Relaxed surfaces of CaV3O6 (P42/nmc)

Miller indices refer to the conventional cell with roughly a = 7.5 Å, c = 7.5 Å. A slab's termination, or an adsorbate's site, needn't be the most stable one. Unless it was free, the lattice is the bulk crystal's, which may come from another functional.

A (110) slab (8 Ca, 48 O and 24 V atoms, net moment 40 μB), relaxed in r2SCAN with the first 40 atoms held:
80
Lattice="7.5042 0 0 0 10.4732 0 0 0 24.8989" pbc="T T F"
O 7.204 1.193 6.305
O 4.052 4.044 6.305
O 0.3 6.429 6.305
O 3.452 9.281 6.305
O 1.876 2.618 6.782
O 5.628 7.855 6.782
Ca 5.469 0.007 7.247
Ca 2.036 5.244 7.247
Ca 5.788 5.229 7.247
Ca 1.716 10.466 7.247
V 0.094 2.492 7.342
V 3.659 2.745 7.342
V 7.411 7.728 7.342
V 3.846 7.982 7.342
O 5.628 2.618 7.931
O 1.876 7.855 7.931
O 3.536 0.986 8.154
O 0.216 4.251 8.154
O 3.968 6.222 8.154
O 7.288 9.487 8.154
O 0.629 1.594 8.887
O 3.124 3.643 8.887
O 6.876 6.831 8.887
O 4.381 8.879 8.887
V 0 0 9.894
V 3.752 0 9.894
O 5.628 0.653 9.894
V 1.876 2.618 9.894
V 5.628 2.618 9.894
O 5.628 4.584 9.894
V 0 5.237 9.894
V 3.752 5.237 9.894
O 1.876 5.889 9.894
V 1.876 7.855 9.894
V 5.628 7.855 9.894
O 1.876 9.82 9.894
O 3.122 1.61 10.902
O 0.63 3.627 10.902
O 4.382 6.846 10.902
O 6.874 8.864 10.902
O 0.269 1.013 11.501
O 3.483 4.224 11.501
O 7.235 6.249 11.501
O 4.021 9.461 11.501
O 5.628 2.618 11.848
O 1.876 7.855 11.848
Ca 5.838 0.045 12.439
Ca 5.418 5.192 12.439
Ca 1.666 5.282 12.439
Ca 2.086 10.428 12.439
V 3.763 2.614 12.506
V 7.493 2.622 12.506
V 0.011 7.859 12.506
V 3.741 7.851 12.506
O 1.876 2.618 13.162
O 5.628 7.855 13.162
O 3.994 0.988 13.526
O 7.263 4.248 13.526
O 3.511 6.225 13.526
O 0.242 9.485 13.526
O 6.846 1.58 14.215
O 4.41 3.656 14.215
O 0.658 6.817 14.215
O 3.094 8.893 14.215
V 1.876 2.618 14.981
V 5.628 7.855 14.981
V 3.828 0.142 15.15
V 5.628 2.618 15.147
V 7.428 5.095 15.15
V 3.676 5.378 15.15
V 1.876 7.855 15.147
V 0.076 10.332 15.15
O 1.872 0.758 15.419
O 1.88 4.478 15.419
O 5.632 5.995 15.419
O 5.624 9.715 15.419
O 4.591 1.671 16.113
O 6.665 3.566 16.113
O 2.913 6.908 16.113
O 0.839 8.802 16.113

A (110) slab (8 Ca, 48 O and 24 V atoms, net moment 40 μB), relaxed in r2SCAN with the first 40 atoms held:
80
Lattice="7.5042 0 0 0 10.4732 0 0 0 24.8989" pbc="T T F"
O 4.586 1.675 6.273
O 6.67 3.562 6.273
O 2.918 6.912 6.273
O 0.834 8.798 6.273
O 1.869 0.755 6.98
O 1.883 4.482 6.98
O 5.635 5.992 6.98
O 5.621 9.718 6.98
V 3.828 0.144 7.226
V 5.628 2.618 7.243
V 7.429 5.093 7.226
V 3.676 5.381 7.226
V 1.876 7.855 7.243
V 0.076 10.329 7.226
V 1.876 2.618 7.405
V 5.628 7.855 7.405
O 6.851 1.577 8.174
O 4.406 3.66 8.174
O 0.654 6.814 8.174
O 3.098 8.896 8.174
O 3.99 0.996 8.855
O 7.266 4.24 8.855
O 3.514 6.233 8.855
O 0.238 9.477 8.855
O 1.876 2.618 9.234
O 5.628 7.855 9.234
Ca 2.078 0 9.887
Ca 5.83 0 9.887
V 0 2.618 9.887
V 3.752 2.618 9.887
Ca 1.675 5.237 9.887
Ca 5.427 5.237 9.887
V 0 7.855 9.887
V 3.752 7.855 9.887
O 5.628 2.618 10.54
O 1.876 7.855 10.54
O 0.258 1.015 10.902
O 3.494 4.221 10.902
O 7.246 6.252 10.902
O 4.01 9.458 10.902
O 3.155 1.597 11.472
O 0.598 3.639 11.472
O 4.35 6.834 11.472
O 6.907 8.876 11.472
V 1.876 2.618 12.382
V 5.628 7.855 12.382
V 3.773 0.005 12.519
O 5.637 0.626 12.533
V 5.628 2.618 12.496
O 5.619 4.61 12.533
V 3.731 5.241 12.519
V 7.483 5.232 12.519
O 1.867 5.863 12.533
V 1.876 7.855 12.496
O 1.885 9.847 12.533
V 0.021 10.468 12.519
O 0.644 1.631 13.466
O 3.108 3.606 13.466
O 6.861 6.868 13.466
O 4.396 8.842 13.466
O 3.572 0.956 14.282
O 0.18 4.281 14.282
O 3.932 6.192 14.282
O 7.324 9.517 14.282
O 5.628 2.618 14.44
O 1.876 7.855 14.44
V 0.092 2.502 15.016
V 3.66 2.735 15.016
V 7.412 7.738 15.016
V 3.844 7.971 15.016
Ca 1.733 0.018 15.182
Ca 2.019 5.219 15.182
Ca 5.772 5.255 15.182
Ca 5.485 10.455 15.182
O 1.876 2.618 15.583
O 5.628 7.855 15.583
O 7.201 1.228 16.082
O 4.055 4.008 16.082
O 0.303 6.465 16.082
O 3.449 9.245 16.082

A (110) slab with H added as an adsorbate (8 Ca, 1 H, 48 O and 24 V atoms, net moment 39 μB), relaxed in r2SCAN with the first 40 atoms held:
81
Lattice="7.5042 0 0 0 10.4732 0 0 0 24.8989" pbc="T T F"
O 4.586 1.675 6.273
O 6.67 3.562 6.273
O 2.918 6.912 6.273
O 0.834 8.798 6.273
O 1.869 0.755 6.98
O 1.883 4.482 6.98
O 5.635 5.992 6.98
O 5.621 9.718 6.98
V 3.828 0.144 7.226
V 5.628 2.618 7.243
V 7.429 5.093 7.226
V 3.676 5.381 7.226
V 1.876 7.855 7.243
V 0.076 10.329 7.226
V 1.876 2.618 7.405
V 5.628 7.855 7.405
O 6.851 1.577 8.174
O 4.406 3.66 8.174
O 0.654 6.814 8.174
O 3.098 8.896 8.174
O 3.99 0.996 8.855
O 7.266 4.24 8.855
O 3.514 6.233 8.855
O 0.238 9.477 8.855
O 1.876 2.618 9.234
O 5.628 7.855 9.234
Ca 2.078 0 9.887
Ca 5.83 0 9.887
V 0 2.618 9.887
V 3.752 2.618 9.887
Ca 1.675 5.237 9.887
Ca 5.427 5.237 9.887
V 0 7.855 9.887
V 3.752 7.855 9.887
O 5.628 2.618 10.54
O 1.876 7.855 10.54
O 0.258 1.015 10.902
O 3.494 4.221 10.902
O 7.246 6.252 10.902
O 4.01 9.458 10.902
O 0.625 3.699 11.403
O 3.082 1.592 11.475
O 4.375 6.793 11.455
O 6.895 8.87 11.468
V 1.773 2.597 12.405
V 5.6 7.853 12.366
V 3.721 0 12.511
O 5.582 0.585 12.502
O 5.615 4.547 12.523
V 3.712 5.196 12.529
V 7.486 5.202 12.517
O 1.887 5.901 12.454
V 1.886 7.868 12.504
V 7.466 10.468 12.52
V 5.774 2.539 12.567
O 1.837 9.884 12.551
O 0.319 1.765 13.362
O 6.791 6.809 13.439
O 4.241 8.728 13.411
O 3.029 3.571 13.476
O 0.236 4.318 14.066
O 7.244 9.469 14.213
O 3.578 0.834 14.319
O 3.852 6.063 14.412
O 1.807 7.858 14.417
O 5.585 2.617 14.487
V 3.583 2.634 14.98
V 7.315 7.677 14.987
V 3.737 7.854 14.986
V 7.447 2.398 15.227
Ca 5.771 5.022 15.235
Ca 1.694 10.367 15.17
Ca 5.404 10.264 15.269
Ca 1.93 5.01 15.358
O 1.8 2.42 15.481
O 5.585 7.875 15.55
O 0.254 6.42 16.034
O 7.154 1.004 16.111
O 3.932 3.834 16.133
O 3.378 9.088 16.115
H 7.201 3.622 16.393

A (110) slab (8 Ca, 48 O and 24 V atoms, net moment 40 μB), relaxed in r2SCAN with the first 40 atoms held:
80
Lattice="7.5042 0 0 0 10.4732 0 0 0 24.8989" pbc="T T F"
O 4.586 1.675 6.273
O 6.67 3.562 6.273
O 2.918 6.912 6.273
O 0.834 8.798 6.273
O 1.869 0.755 6.98
O 1.883 4.482 6.98
O 5.635 5.992 6.98
O 5.621 9.718 6.98
V 3.828 0.144 7.226
V 5.628 2.618 7.243
V 7.429 5.093 7.226
V 3.676 5.381 7.226
V 1.876 7.855 7.243
V 0.076 10.329 7.226
V 1.876 2.618 7.405
V 5.628 7.855 7.405
O 6.851 1.577 8.174
O 4.406 3.66 8.174
O 0.654 6.814 8.174
O 3.098 8.896 8.174
O 3.99 0.996 8.855
O 7.266 4.24 8.855
O 3.514 6.233 8.855
O 0.238 9.477 8.855
O 1.876 2.618 9.234
O 5.628 7.855 9.234
Ca 2.078 0 9.887
Ca 5.83 0 9.887
V 0 2.618 9.887
V 3.752 2.618 9.887
Ca 1.675 5.237 9.887
Ca 5.427 5.237 9.887
V 0 7.855 9.887
V 3.752 7.855 9.887
O 5.628 2.618 10.54
O 1.876 7.855 10.54
O 0.258 1.015 10.902
O 3.494 4.221 10.902
O 7.246 6.252 10.902
O 4.01 9.458 10.902
O 0.613 3.648 11.446
O 3.142 1.602 11.483
O 4.36 6.835 11.477
O 6.894 8.882 11.456
V 1.857 2.624 12.4
V 5.64 7.857 12.397
O 5.622 0.624 12.55
V 5.629 2.603 12.493
O 5.619 4.593 12.529
V 3.736 5.232 12.513
V 7.487 5.211 12.506
O 1.879 5.862 12.529
V 1.877 7.843 12.497
O 1.879 9.836 12.544
V 0.012 10.455 12.512
V 3.761 10.47 12.516
O 0.644 1.605 13.468
O 3.13 3.582 13.476
O 6.836 6.821 13.469
O 4.358 8.81 13.469
O 0.229 4.213 14.163
O 7.272 9.441 14.184
O 3.538 0.928 14.346
O 3.952 6.152 14.327
O 5.619 2.631 14.463
O 1.867 7.842 14.455
V 3.723 2.703 15.009
V 7.34 7.679 15.049
V 3.804 7.924 15.012
V 0.177 2.445 15.08
Ca 5.793 5.091 15.12
Ca 1.712 10.316 15.114
Ca 2.018 5.158 15.167
Ca 5.469 10.374 15.175
O 1.836 2.709 15.643
O 5.64 7.914 15.617
O 7.226 1.095 16.021
O 0.258 6.343 16.027
O 4.044 3.94 16.129
O 3.434 9.161 16.123

A (110) slab with N added as an adsorbate (8 Ca, 1 N, 48 O and 24 V atoms, net moment 37 μB), relaxed in r2SCAN with the first 40 atoms held:
81
Lattice="7.5042 0 0 0 10.4732 0 0 0 24.8989" pbc="T T F"
O 7.204 1.193 6.305
O 4.052 4.044 6.305
O 0.3 6.429 6.305
O 3.452 9.281 6.305
O 1.876 2.618 6.782
O 5.628 7.855 6.782
Ca 5.469 0.007 7.247
Ca 2.036 5.244 7.247
Ca 5.788 5.229 7.247
Ca 1.716 10.466 7.247
V 0.094 2.492 7.342
V 3.659 2.745 7.342
V 7.411 7.728 7.342
V 3.846 7.982 7.342
O 5.628 2.618 7.931
O 1.876 7.855 7.931
O 3.536 0.986 8.154
O 0.216 4.251 8.154
O 3.968 6.222 8.154
O 7.288 9.487 8.154
O 0.629 1.594 8.887
O 3.124 3.643 8.887
O 6.876 6.831 8.887
O 4.381 8.879 8.887
V 0 0 9.894
V 3.752 0 9.894
O 5.628 0.653 9.894
V 1.876 2.618 9.894
V 5.628 2.618 9.894
O 5.628 4.584 9.894
V 0 5.237 9.894
V 3.752 5.237 9.894
O 1.876 5.889 9.894
V 1.876 7.855 9.894
V 5.628 7.855 9.894
O 1.876 9.82 9.894
O 3.122 1.61 10.902
O 0.63 3.627 10.902
O 4.382 6.846 10.902
O 6.874 8.864 10.902
O 0.251 1 11.54
O 3.478 4.212 11.471
O 7.264 6.214 11.486
O 4.002 9.462 11.496
O 5.626 2.654 11.868
O 1.876 7.868 11.869
Ca 5.418 5.198 12.396
V 0 7.816 12.44
Ca 5.843 0.019 12.506
V 3.732 2.65 12.502
Ca 1.702 5.236 12.485
V 3.774 7.892 12.535
Ca 2.019 10.437 12.532
V 7.481 2.624 12.574
O 5.634 7.864 13.102
O 1.888 2.613 13.224
O 3.976 0.98 13.463
O 7.247 4.233 13.528
O 3.525 6.285 13.479
O 0.117 9.424 13.653
O 6.787 1.576 14.222
O 3.984 3.807 14.231
O 0.635 6.78 14.197
O 3.044 8.873 14.182
V 6.498 8.122 14.803
V 2.56 2.671 15.023
V 3.813 0.064 15.057
V 4.089 5.555 15.137
V 1.91 7.782 15.142
V 7.361 4.992 15.181
O 1.965 0.751 15.263
O 5.822 6.254 15.271
O 5.471 9.612 15.251
V 0.146 0.063 15.415
O 1.548 3.886 15.618
V 5.969 2.156 15.744
O 4.196 1.778 15.96
O 0.649 8.752 16.042
O 2.907 6.618 16.055
O 6.298 3.767 16.195
N 6.908 1.065 16.685

A (110) slab (8 Ca, 48 O and 24 V atoms, net moment 40 μB), relaxed in r2SCAN with the first 40 atoms held:
80
Lattice="7.5042 0 0 0 10.4732 0 0 0 24.8989" pbc="T T F"
O 7.204 1.193 6.305
O 4.052 4.044 6.305
O 0.3 6.429 6.305
O 3.452 9.281 6.305
O 1.876 2.618 6.782
O 5.628 7.855 6.782
Ca 5.469 0.007 7.247
Ca 2.036 5.244 7.247
Ca 5.788 5.229 7.247
Ca 1.716 10.466 7.247
V 0.094 2.492 7.342
V 3.659 2.745 7.342
V 7.411 7.728 7.342
V 3.846 7.982 7.342
O 5.628 2.618 7.931
O 1.876 7.855 7.931
O 3.536 0.986 8.154
O 0.216 4.251 8.154
O 3.968 6.222 8.154
O 7.288 9.487 8.154
O 0.629 1.594 8.887
O 3.124 3.643 8.887
O 6.876 6.831 8.887
O 4.381 8.879 8.887
V 0 0 9.894
V 3.752 0 9.894
O 5.628 0.653 9.894
V 1.876 2.618 9.894
V 5.628 2.618 9.894
O 5.628 4.584 9.894
V 0 5.237 9.894
V 3.752 5.237 9.894
O 1.876 5.889 9.894
V 1.876 7.855 9.894
V 5.628 7.855 9.894
O 1.876 9.82 9.894
O 3.122 1.61 10.902
O 0.63 3.627 10.902
O 4.382 6.846 10.902
O 6.874 8.864 10.902
O 0.265 1 11.544
O 3.478 4.225 11.484
O 7.256 6.225 11.482
O 3.996 9.471 11.513
O 5.626 2.643 11.862
O 1.877 7.864 11.876
Ca 5.414 5.225 12.39
V 7.502 7.809 12.433
Ca 5.83 0.028 12.474
V 3.733 2.645 12.465
Ca 1.683 5.253 12.481
Ca 2.051 10.433 12.516
V 7.486 2.615 12.58
V 3.781 7.889 12.558
O 5.634 7.84 13.135
O 1.898 2.631 13.226
O 4.015 1.031 13.522
O 7.218 4.241 13.525
O 3.51 6.249 13.521
O 0.119 9.398 13.605
O 6.77 1.588 14.202
O 0.636 6.774 14.205
O 3.067 8.888 14.225
O 4.141 3.746 14.296
V 6.513 8.093 14.852
V 3.822 0.088 15.118
V 2.466 2.638 15.051
V 5.483 2.589 15.124
V 7.384 4.984 15.217
V 4.102 5.631 15.211
V 1.919 7.781 15.159
V 0.096 10.469 15.192
O 1.877 0.774 15.279
O 5.598 9.751 15.327
O 5.84 6.3 15.377
O 1.522 3.951 15.628
O 4.028 1.853 15.999
O 0.643 8.725 16.034
O 6.225 3.747 16.135
O 2.916 6.669 16.137

A (110) slab (8 Ca, 48 O and 24 V atoms, net moment 40 μB), relaxed in RPBE with the first 54 atoms held:
80
Lattice="7.6558 0 0 0 10.62 0 0 0 25.02" pbc="T T F"
O 7.329 1.319 6.246
O 4.155 3.991 6.246
O 0.327 6.629 6.246
O 3.501 9.301 6.246
O 1.914 2.655 6.809
O 5.742 7.965 6.809
Ca 5.616 0.036 7.193
Ca 2.04 5.346 7.193
Ca 5.868 5.274 7.193
Ca 1.788 10.584 7.193
V 0.114 2.541 7.378
V 3.714 2.769 7.378
V 7.542 7.851 7.378
V 3.942 8.079 7.378
O 5.742 2.655 7.976
O 1.914 7.965 7.976
O 3.642 0.959 8.065
O 0.186 4.351 8.065
O 4.014 6.269 8.065
O 7.47 9.661 8.065
O 0.652 1.622 8.935
O 3.176 3.688 8.935
O 7.004 6.932 8.935
O 4.48 8.998 8.935
V 0 0 9.937
V 3.828 0 9.937
O 5.742 0.666 9.937
V 1.914 2.655 9.937
V 5.742 2.655 9.937
O 5.742 4.644 9.937
V 0 5.31 9.937
V 3.828 5.31 9.937
O 1.914 5.976 9.937
V 1.914 7.965 9.937
V 5.742 7.965 9.937
O 1.914 9.954 9.937
O 3.161 1.642 10.95
O 0.667 3.668 10.95
O 4.495 6.952 10.95
O 6.989 8.978 10.95
O 0.25 1.022 11.57
O 3.578 4.288 11.57
O 7.406 6.332 11.57
O 4.078 9.598 11.57
O 5.742 2.655 11.926
O 1.914 7.965 11.926
Ca 2.101 0 12.592
Ca 5.929 0 12.592
V 0 2.655 12.592
V 3.828 2.655 12.592
Ca 1.727 5.31 12.592
Ca 5.555 5.31 12.592
V 0 7.965 12.592
V 3.828 7.965 12.592
O 1.914 2.655 13.258
O 5.742 7.965 13.258
O 4.057 1.012 13.619
O 7.426 4.298 13.619
O 3.598 6.322 13.619
O 0.229 9.608 13.619
O 6.931 1.578 14.35
O 4.552 3.732 14.35
O 0.725 6.888 14.35
O 3.103 9.042 14.35
V 1.914 2.655 15.123
V 5.742 7.965 15.123
V 3.875 0.191 15.289
V 5.742 2.655 15.291
V 7.609 5.119 15.289
V 3.781 5.501 15.289
V 1.914 7.965 15.291
V 0.047 10.429 15.289
O 1.86 0.804 15.536
O 1.968 4.506 15.536
O 5.796 6.114 15.536
O 5.688 9.816 15.536
O 4.693 1.669 16.262
O 6.79 3.641 16.262
O 2.963 6.979 16.262
O 0.865 8.951 16.262

A (110) slab with N added as an adsorbate (8 Ca, 1 N, 48 O and 24 V atoms, net moment 37 μB), relaxed in RPBE with the first 54 atoms held:
81
Lattice="7.6558 0 0 0 10.62 0 0 0 25.02" pbc="T T F"
O 7.329 1.319 6.246
O 4.155 3.991 6.246
O 0.327 6.629 6.246
O 3.501 9.301 6.246
O 1.914 2.655 6.809
O 5.742 7.965 6.809
Ca 5.616 0.036 7.193
Ca 2.04 5.346 7.193
Ca 5.868 5.274 7.193
Ca 1.788 10.584 7.193
V 0.114 2.541 7.378
V 3.714 2.769 7.378
V 7.542 7.851 7.378
V 3.942 8.079 7.378
O 5.742 2.655 7.976
O 1.914 7.965 7.976
O 3.642 0.959 8.065
O 0.186 4.351 8.065
O 4.014 6.269 8.065
O 7.47 9.661 8.065
O 0.652 1.622 8.935
O 3.176 3.688 8.935
O 7.004 6.932 8.935
O 4.48 8.998 8.935
V 0 0 9.937
V 3.828 0 9.937
O 5.742 0.666 9.937
V 1.914 2.655 9.937
V 5.742 2.655 9.937
O 5.742 4.644 9.937
V 0 5.31 9.937
V 3.828 5.31 9.937
O 1.914 5.976 9.937
V 1.914 7.965 9.937
V 5.742 7.965 9.937
O 1.914 9.954 9.937
O 3.161 1.642 10.95
O 0.667 3.668 10.95
O 4.495 6.952 10.95
O 6.989 8.978 10.95
O 0.25 1.022 11.57
O 3.578 4.288 11.57
O 7.406 6.332 11.57
O 4.078 9.598 11.57
O 5.742 2.655 11.926
O 1.914 7.965 11.926
Ca 2.101 0 12.592
Ca 5.929 0 12.592
V 0 2.655 12.592
V 3.828 2.655 12.592
Ca 1.727 5.31 12.592
Ca 5.555 5.31 12.592
V 0 7.965 12.592
V 3.828 7.965 12.592
O 5.747 7.947 13.225
O 1.946 2.653 13.303
O 4.064 0.957 13.577
O 7.377 4.279 13.619
O 3.582 6.365 13.621
O 0.036 9.579 13.839
O 3.014 8.996 14.279
O 6.973 1.574 14.364
O 4.06 3.89 14.445
O 0.623 6.89 14.368
V 6.543 8.209 14.965
V 2.628 2.736 15.128
V 3.911 0.03 15.204
V 7.512 4.961 15.333
V 4.132 5.662 15.262
V 1.948 7.877 15.297
O 2.059 0.796 15.444
O 5.892 6.268 15.429
O 5.371 9.551 15.464
V 0.325 0.046 15.575
O 1.529 3.953 15.691
V 6.182 2.083 15.918
O 4.4 1.696 16.114
O 2.966 6.707 16.228
O 0.76 8.914 16.236
O 6.519 3.722 16.382
N 7.137 0.941 16.851

A (110) slab with N added as an adsorbate (8 Ca, 1 N, 48 O and 24 V atoms, net moment 37 μB), relaxed in RPBE with the first 54 atoms held:
81
Lattice="7.6558 0 0 0 10.62 0 0 0 25.02" pbc="T T F"
O 7.329 1.319 6.246
O 4.155 3.991 6.246
O 0.327 6.629 6.246
O 3.501 9.301 6.246
O 1.914 2.655 6.809
O 5.742 7.965 6.809
Ca 5.616 0.036 7.193
Ca 2.04 5.346 7.193
Ca 5.868 5.274 7.193
Ca 1.788 10.584 7.193
V 0.114 2.541 7.378
V 3.714 2.769 7.378
V 7.542 7.851 7.378
V 3.942 8.079 7.378
O 5.742 2.655 7.976
O 1.914 7.965 7.976
O 3.642 0.959 8.065
O 0.186 4.351 8.065
O 4.014 6.269 8.065
O 7.47 9.661 8.065
O 0.652 1.622 8.935
O 3.176 3.688 8.935
O 7.004 6.932 8.935
O 4.48 8.998 8.935
V 0 0 9.937
V 3.828 0 9.937
O 5.742 0.666 9.937
V 1.914 2.655 9.937
V 5.742 2.655 9.937
O 5.742 4.644 9.937
V 0 5.31 9.937
V 3.828 5.31 9.937
O 1.914 5.976 9.937
V 1.914 7.965 9.937
V 5.742 7.965 9.937
O 1.914 9.954 9.937
O 3.161 1.642 10.95
O 0.667 3.668 10.95
O 4.495 6.952 10.95
O 6.989 8.978 10.95
O 0.25 1.022 11.57
O 3.578 4.288 11.57
O 7.406 6.332 11.57
O 4.078 9.598 11.57
O 5.742 2.655 11.926
O 1.914 7.965 11.926
Ca 2.101 0 12.592
Ca 5.929 0 12.592
V 0 2.655 12.592
V 3.828 2.655 12.592
Ca 1.727 5.31 12.592
Ca 5.555 5.31 12.592
V 0 7.965 12.592
V 3.828 7.965 12.592
O 5.75 7.964 13.248
O 1.795 2.321 13.458
O 7.476 4.334 13.575
O 4.127 0.894 13.664
O 3.756 6.32 13.785
O 0.266 9.61 13.801
O 6.684 1.82 14.057
O 4.11 3.716 14.198
O 0.925 6.771 14.346
O 3.304 8.888 14.427
V 4.983 7.57 14.997
V 3.418 5.028 15.224
V 4.208 0.125 15.297
V 7.588 5.098 15.261
V 1.686 2.158 15.394
O 6.128 6.226 15.376
V 2.086 7.756 15.361
O 1.793 4.201 15.649
O 5.698 9.399 15.641
V 7.531 9.904 15.581
V 6.498 2.126 15.77
O 2.659 0.687 15.884
N 0.234 1.03 16.193
O 3.356 6.787 16.246
O 6.826 3.757 16.326
O 5.075 1.367 16.404
O 0.993 8.726 16.395

A (110) slab (8 Ca, 48 O and 24 V atoms, net moment 38 μB), relaxed in RPBE with the first 54 atoms held:
80
Lattice="7.6558 0 0 0 10.62 0 0 0 25.02" pbc="T T F"
O 7.329 1.319 6.246
O 4.155 3.991 6.246
O 0.327 6.629 6.246
O 3.501 9.301 6.246
O 1.914 2.655 6.809
O 5.742 7.965 6.809
Ca 5.616 0.036 7.193
Ca 2.04 5.346 7.193
Ca 5.868 5.274 7.193
Ca 1.788 10.584 7.193
V 0.114 2.541 7.378
V 3.714 2.769 7.378
V 7.542 7.851 7.378
V 3.942 8.079 7.378
O 5.742 2.655 7.976
O 1.914 7.965 7.976
O 3.642 0.959 8.065
O 0.186 4.351 8.065
O 4.014 6.269 8.065
O 7.47 9.661 8.065
O 0.652 1.622 8.935
O 3.176 3.688 8.935
O 7.004 6.932 8.935
O 4.48 8.998 8.935
V 0 0 9.937
V 3.828 0 9.937
O 5.742 0.666 9.937
V 1.914 2.655 9.937
V 5.742 2.655 9.937
O 5.742 4.644 9.937
V 0 5.31 9.937
V 3.828 5.31 9.937
O 1.914 5.976 9.937
V 1.914 7.965 9.937
V 5.742 7.965 9.937
O 1.914 9.954 9.937
O 3.161 1.642 10.95
O 0.667 3.668 10.95
O 4.495 6.952 10.95
O 6.989 8.978 10.95
O 0.25 1.022 11.57
O 3.578 4.288 11.57
O 7.406 6.332 11.57
O 4.078 9.598 11.57
O 5.742 2.655 11.926
O 1.914 7.965 11.926
Ca 2.101 0 12.592
Ca 5.929 0 12.592
V 0 2.655 12.592
V 3.828 2.655 12.592
Ca 1.727 5.31 12.592
Ca 5.555 5.31 12.592
V 0 7.965 12.592
V 3.828 7.965 12.592
O 5.746 7.947 13.236
O 1.918 2.691 13.278
O 7.338 4.279 13.631
O 3.583 6.345 13.626
O 4.062 1.021 13.665
O 0.056 9.578 13.82
O 7.054 1.544 14.314
O 3.014 9.037 14.309
O 0.611 6.915 14.381
O 4.073 3.839 14.584
V 6.548 8.187 14.975
V 2.52 2.816 15.078
V 3.959 0.039 15.283
V 7.502 4.987 15.347
V 4.095 5.693 15.298
V 1.92 7.941 15.319
V 0.398 0.089 15.409
O 5.873 6.27 15.473
O 5.454 9.534 15.497
O 2.072 0.933 15.571
O 1.514 4.152 15.652
V 6.197 2.148 15.801
O 2.958 6.79 16.245
O 0.733 8.972 16.25
O 4.718 1.454 16.385
O 6.648 3.672 16.464

A (101) slab (8 Ca, 48 O and 24 V atoms, net moment 40 μB), relaxed in r2SCAN with the first 31 atoms held:
80
Lattice="7.4057 0 0 0 10.5431 0 0 0 25.5622" pbc="T T F"
Ca 1.851 5.233 11.14
O 5.554 8.488 11.167
V 1.851 0.104 11.282
V 0 2.74 11.282
V 3.703 2.74 11.282
V 5.554 5.376 11.282
V 0 8.012 11.282
V 3.703 8.012 11.282
Ca 5.554 0.248 11.423
O 1.851 7.536 11.396
O 1.851 2.89 12.027
O 4.164 4.4 12.271
O 6.944 4.4 12.271
O 0.462 9.671 12.271
O 3.241 9.671 12.271
O 4.118 1.624 12.781
O 6.99 1.624 12.781
O 4.128 7.16 13.042
O 6.981 7.16 13.042
O 1.851 5.519 13.44
Ca 1.851 7.903 13.776
O 5.554 9.936 13.778
V 0 0.139 13.918
V 3.703 0.139 13.918
V 1.851 2.775 13.918
V 0 5.411 13.918
V 3.703 5.411 13.918
V 5.554 8.047 13.918
O 1.851 0.886 14.058
Ca 5.554 2.918 14.059
O 5.554 5.303 14.395
O 3.707 7.107 7.705
O 4.119 1.938 7.821
O 6.978 1.911 7.898
O 1.916 0.149 8.005
O 5.542 4.665 8.306
Ca 1.873 2.427 8.539
V 2.097 7.956 8.546
V 0.05 0.106 8.592
V 5.526 2.755 8.562
V 3.644 5.488 8.641
V 3.685 0.214 8.676
O 1.669 6.032 8.68
V 7.332 5.242 8.822
O 5.526 10.328 8.819
Ca 5.458 8.044 8.895
O 0.351 8.719 9.136
O 3.255 8.974 9.596
O 0.485 3.813 9.721
O 3.259 3.887 9.693
O 6.874 6.374 10.244
O 0.492 1.021 10.256
O 3.257 1.083 10.271
O 4.152 6.35 10.289
O 5.574 2.6 10.44
O 0.373 3.606 14.728
O 3.326 3.584 14.738
O 0.425 9.247 14.907
O 3.164 9.211 15.033
O 0.473 6.476 15.539
O 6.926 1.122 15.566
O 3.337 6.468 15.62
O 4.163 1.075 15.684
O 5.523 8.157 15.817
V 5.592 10.306 16.296
Ca 1.679 0.045 16.44
V 3.625 2.876 16.504
V 0.065 2.962 16.479
V 3.567 8.225 16.504
O 5.58 3.207 16.561
O 1.814 2.268 16.688
Ca 5.475 5.471 16.745
V 1.862 5.743 16.794
V 7.344 7.948 16.786
O 0.498 4.537 17.233
O 1.849 7.806 17.214
O 3.245 4.54 17.27
O 7.084 9.714 17.317
O 4.124 9.53 17.472
O 6.627 7.051 17.946
